Relaxed surfaces of CuW2N3 (P63/mmc)

Miller indices refer to the conventional cell with roughly a = 2.9 Å, c = 18.0 Å. A slab's termination, or an adsorbate's site, needn't be the most stable one. Unless it was free, the lattice is the bulk crystal's, which may come from another functional.

A (10-12) slab with N6 beyond the crystal's formula (16 Cu, 54 N and 32 W atoms), relaxed in r2SCAN:
102
Lattice="5.7629 0 0 0 18.6418 0 0 0 25.7655" pbc="T T F"
N 5.624 2.212 7.367
N 2.754 4.336 8.185
N 5.643 4.534 8.306
W 1.238 2.937 8.464
W 4.255 2.934 8.467
N 1.605 13.944 8.704
N 4.485 13.943 8.707
N 0.182 16.532 8.677
N 3.064 16.537 8.683
N 2.774 7.027 8.836
N 5.655 7.046 8.94
W 1.339 5.706 9.229
W 4.198 5.712 9.229
Cu 0.721 18.234 9.164
Cu 3.647 18.231 9.157
Cu 2.877 8.836 9.308
Cu 5.761 8.847 9.375
W 1.657 15.557 9.522
W 4.54 15.556 9.524
N 0.11 10.732 9.564
N 2.992 10.725 9.568
W 1.557 12.184 9.551
W 4.438 12.184 9.556
N 1.298 1.291 9.67
N 4.179 1.292 9.67
N 1.315 3.726 10.484
N 4.192 3.725 10.483
N 0.124 12.884 10.758
N 2.999 12.883 10.757
W 2.743 2.154 10.862
W 5.627 2.153 10.861
N 0.128 15.478 11.106
N 3.008 15.476 11.107
N 1.328 6.228 11.177
N 4.21 6.228 11.178
W 2.764 4.847 11.639
W 5.646 4.84 11.643
Cu 1.43 8.006 11.654
Cu 4.32 8.007 11.655
Cu 0.015 17.279 11.725
Cu 2.9 17.278 11.724
W 0.115 11.128 11.752
W 2.995 11.128 11.751
N 2.761 0.464 12.163
N 5.641 0.47 12.153
N 1.553 9.758 12.193
N 4.434 9.757 12.198
W 0.13 13.929 12.486
W 3.004 13.929 12.485
N 2.76 2.999 12.834
N 5.641 3.006 12.835
N 1.562 12.296 12.931
N 4.444 12.303 12.932
W 1.311 1.372 13.28
W 4.2 1.373 13.281
N 2.77 5.544 13.568
N 5.65 5.544 13.573
N 1.562 14.832 13.612
N 4.443 14.837 13.603
W 1.326 4.173 14.013
W 4.208 4.174 14.014
Cu 1.426 16.665 14.04
Cu 4.304 16.665 14.042
Cu 0.01 7.295 14.111
Cu 2.883 7.295 14.11
W 1.558 10.461 14.122
W 4.439 10.455 14.127
N 0.112 9.074 14.588
N 2.993 9.073 14.588
N 1.313 18.465 14.659
N 4.196 18.467 14.659
W 1.577 13.148 14.904
W 4.461 13.147 14.903
N 1.317 2.417 15.008
N 4.205 2.418 15.009
N 0.125 11.576 15.282
N 3.012 11.576 15.282
N 0.143 14.011 16.095
N 3.025 14.01 16.095
W 2.766 3.118 16.209
W 5.647 3.118 16.214
N 1.331 4.569 16.202
N 4.212 4.577 16.198
W 2.663 18.388 16.242
W 5.547 18.386 16.244
Cu 1.442 6.454 16.391
Cu 4.327 6.465 16.458
W 0.102 9.595 16.536
W 3.006 9.589 16.536
Cu 0.72 15.71 16.602
Cu 3.557 15.712 16.608
N 1.548 8.255 16.825
N 4.43 8.275 16.93
N 2.719 1.358 17.059
N 5.599 1.357 17.062
N 1.259 17.411 17.089
N 4.139 17.406 17.083
W 0.202 12.364 17.302
W 2.949 12.368 17.299
N 1.56 10.767 17.459
N 4.449 10.965 17.58
N 1.579 13.09 18.398

A (10-12) slab with CuN3 beyond the crystal's formula (10 Cu, 30 N and 18 W atoms), relaxed in r2SCAN:
58
Lattice="2.8815 0 0 0 18.6418 0 0 0 27.7577" pbc="T T F"
N 0 15.489 7.604
Cu 0 17.31 7.957
N 0 0.498 8.452
W 0 14.207 8.868
N 1.441 12.646 9.155
N 0 3.044 9.279
W 1.441 1.48 9.43
N 0 5.591 9.924
N 1.441 15.018 10.04
W 1.441 10.757 10.223
W 1.441 4.252 10.284
Cu 0 7.413 10.297
N 0 9.327 10.444
Cu 1.441 16.809 10.4
N 1.441 18.606 10.782
W 1.441 13.332 11.179
N 0 11.739 11.461
N 1.441 2.427 11.56
W 0 0.861 11.92
N 1.441 4.868 12.257
N 0 14.218 12.343
Cu 1.441 6.686 12.571
W 0 9.853 12.553
Cu 0 16.027 12.725
W 0 3.503 12.76
N 1.441 8.474 13.026
N 0 17.845 13.106
W 0 12.533 13.488
N 1.441 10.932 13.792
N 0 1.697 13.966
W 1.441 0.096 14.27
N 0 4.155 14.731
N 1.441 13.426 14.651
W 1.441 9.126 14.998
Cu 1.441 15.244 15.033
W 1.441 2.776 15.205
Cu 0 5.943 15.187
N 1.441 17.053 15.415
N 0 7.761 15.501
W 1.441 11.768 15.837
N 0 10.202 16.198
N 1.441 0.89 16.297
W 0 17.939 16.579
N 0 12.665 16.976
N 1.441 3.303 17.314
Cu 0 14.462 17.358
W 0 1.872 17.535
Cu 1.441 5.216 17.46
W 0 8.377 17.474
N 0 16.253 17.717
N 1.441 7.038 17.833
W 0 11.149 18.328
N 1.441 9.585 18.479
N 0 18.625 18.602
W 1.441 17.064 18.89
N 1.441 12.131 19.306
Cu 1.441 13.961 19.8
N 1.441 15.782 20.153

A (10-12) slab with N4W2 beyond the crystal's formula (8 Cu, 28 N and 18 W atoms), relaxed in r2SCAN:
54
Lattice="2.8815 0 0 0 18.6418 0 0 0 27.6054" pbc="T T F"
W 0 13.919 7.48
N 1.441 12.499 7.845
N 1.441 15.016 8.407
W 1.441 10.728 8.98
Cu 1.441 16.752 9.107
N 0 9.435 9.211
N 1.441 18.522 9.607
W 1.441 13.414 9.789
N 0 11.825 10.174
N 1.441 2.337 10.468
W 0 0.792 10.631
N 0 14.301 10.933
N 1.441 4.85 11.075
W 0 9.889 11.272
Cu 0 16.085 11.424
W 0 3.535 11.462
Cu 1.441 6.633 11.474
N 1.441 8.495 11.717
N 0 17.865 11.944
W 0 12.611 12.149
N 1.441 11.008 12.484
N 0 1.686 12.732
W 1.441 0.114 13.099
N 1.441 13.512 13.301
N 0 4.157 13.425
W 1.441 9.181 13.686
Cu 0 5.98 13.803
Cu 1.441 15.301 13.803
W 1.441 2.78 13.919
N 0 7.804 14.18
N 1.441 17.091 14.305
W 1.441 11.847 14.506
N 0 10.275 14.874
N 1.441 0.953 15.122
W 0 17.991 15.457
N 0 12.738 15.662
N 1.441 3.466 15.889
Cu 1.441 5.328 16.131
W 0 8.426 16.144
Cu 0 14.518 16.181
W 0 2.072 16.333
N 1.441 7.111 16.531
N 0 16.302 16.673
W 0 11.169 16.974
N 1.441 9.624 17.137
N 0 0.135 17.432
W 1.441 17.189 17.817
N 1.441 12.081 17.998
N 0 2.526 18.394
Cu 1.441 13.851 18.498
W 1.441 1.233 18.625
N 1.441 15.587 19.198
N 1.441 18.103 19.761
W 0 16.684 20.125

A (10-12) slab with N6W4 beyond the crystal's formula (16 Cu, 54 N and 36 W atoms), relaxed in r2SCAN:
106
Lattice="5.7629 0 0 0 18.6418 0 0 0 25.7655" pbc="T T F"
N -0.001 2.11 7.422
W 0.001 15.159 7.786
W 2.882 15.16 7.787
N 2.881 4.253 8.243
N 1.441 13.731 8.16
N 4.323 13.732 8.16
N 0 4.442 8.353
W 1.371 2.849 8.513
W 4.391 2.848 8.513
N 1.441 16.264 8.721
N 4.323 16.264 8.72
N 2.881 6.911 8.878
N -0.001 6.93 8.978
W 1.451 5.604 9.3
W 4.312 5.605 9.299
Cu 2.881 8.704 9.32
W 1.442 11.977 9.323
W 4.322 11.976 9.323
Cu 1.431 18.035 9.319
Cu 4.332 18.035 9.319
Cu 0 8.717 9.374
N 0 10.576 9.58
N 2.882 10.569 9.58
N 1.44 1.224 9.743
N 4.322 1.224 9.743
W 1.441 14.657 10.089
W 4.323 14.657 10.089
N 1.441 3.697 10.541
N 4.321 3.697 10.541
N 0 13.05 10.483
N 2.882 13.049 10.483
W -0.001 2.123 10.909
W 2.881 2.127 10.906
N 1.44 6.187 11.249
N 4.322 6.188 11.249
N 0 15.55 11.226
N 2.882 15.55 11.225
W 0 11.183 11.631
W 2.882 11.182 11.63
W 2.881 4.807 11.718
W 5.762 4.797 11.724
Cu 1.437 8.001 11.656
Cu 4.325 8.001 11.657
Cu 2.882 17.342 11.672
Cu 5.762 17.341 11.676
N 1.442 9.805 12.103
N 4.322 9.804 12.109
N -0.001 0.486 12.151
N 2.881 0.485 12.15
W 0 13.899 12.473
W 2.882 13.899 12.473
N 1.441 12.316 12.833
N 4.323 12.32 12.838
N 2.881 2.981 12.928
N 5.762 2.985 12.933
W 1.441 1.403 13.292
W 4.321 1.403 13.292
N 1.441 14.815 13.615
N 4.323 14.816 13.615
N 2.881 5.498 13.656
N 5.762 5.496 13.662
W 1.441 10.504 14.042
W 4.323 10.495 14.048
W 1.441 4.118 14.135
W 4.321 4.12 14.136
Cu 0.003 7.3 14.11
Cu 2.878 7.301 14.109
Cu 1.441 16.602 14.089
Cu 4.322 16.601 14.094
N 0.001 9.114 14.516
N 2.882 9.114 14.517
N 1.44 18.393 14.539
N 4.322 18.393 14.54
W 1.441 13.178 14.856
W 4.323 13.174 14.859
N 0 11.604 15.225
N 2.882 11.605 15.225
N 1.44 2.251 15.282
N 4.321 2.252 15.282
W -0.001 0.645 15.676
W 2.881 0.645 15.677
N 0.001 14.078 16.022
N 2.882 14.078 16.022
N 1.441 4.725 16.185
N 4.321 4.733 16.186
W 2.882 3.326 16.443
W 5.762 3.325 16.443
Cu 1.441 6.584 16.391
Cu 4.322 6.597 16.445
Cu 0.01 15.908 16.447
Cu 2.871 15.908 16.447
W 2.892 9.697 16.466
W 5.753 9.698 16.466
N 1.441 8.372 16.788
N 4.323 8.39 16.887
N 0 17.679 17.044
N 2.88 17.679 17.046
W 0.07 12.453 17.252
W 2.813 12.453 17.252
N 1.441 10.86 17.413
N 4.323 11.049 17.523
N 2.881 1.57 17.605
N 5.762 1.57 17.605
W 1.44 0.142 17.98
W 4.322 0.142 17.979
N 1.441 13.191 18.344

A (10-12) slab (10 Cu, 30 N and 20 W atoms), relaxed in r2SCAN:
60
Lattice="2.8815 0 0 0 18.6418 0 0 0 27.6054" pbc="T T F"
W 0 13.801 7.526
N 1.441 12.379 7.917
N 0 5.457 8.54
N 1.441 14.909 8.454
Cu 0 7.297 9.083
W 1.441 10.621 9.067
Cu 1.441 16.675 9.068
W 1.441 4.364 9.166
N 0 9.196 9.312
N 1.441 18.48 9.516
W 1.441 13.321 9.838
N 1.441 2.48 10.202
N 0 11.714 10.228
W 0 0.768 10.494
N 1.441 4.901 11.04
N 0 14.224 10.974
Cu 1.441 6.69 11.439
W 0 9.863 11.359
Cu 0 16.037 11.395
W 0 3.459 11.455
N 1.441 8.491 11.828
N 0 17.854 11.829
W 0 12.572 12.23
N 0 1.688 12.626
N 1.441 10.994 12.584
W 1.441 0.114 12.982
N 0 4.173 13.385
N 1.441 13.49 13.378
W 1.441 2.784 13.838
Cu 0 5.98 13.803
W 1.441 9.177 13.767
Cu 1.441 15.301 13.803
N 0 7.788 14.22
N 1.441 17.113 14.228
W 1.441 11.847 14.624
N 1.441 0.967 15.021
N 0 10.273 14.979
W 0 18.031 15.375
N 1.441 3.47 15.778
N 0 12.749 15.777
W 0 2.098 16.247
Cu 1.441 5.271 16.166
W 0 8.502 16.15
Cu 0 14.566 16.211
N 1.441 7.06 16.566
N 0 16.378 16.632
W 0 11.193 17.112
N 0 0.247 17.378
N 1.441 9.481 17.403
W 1.441 17.281 17.767
N 1.441 12.123 18.089
N 0 2.765 18.294
W 1.441 7.597 18.439
W 1.441 1.34 18.539
Cu 0 4.664 18.523
Cu 1.441 13.928 18.538
N 0 6.504 19.066
N 1.441 15.693 19.151
N 1.441 18.224 19.689
W 0 16.802 20.079
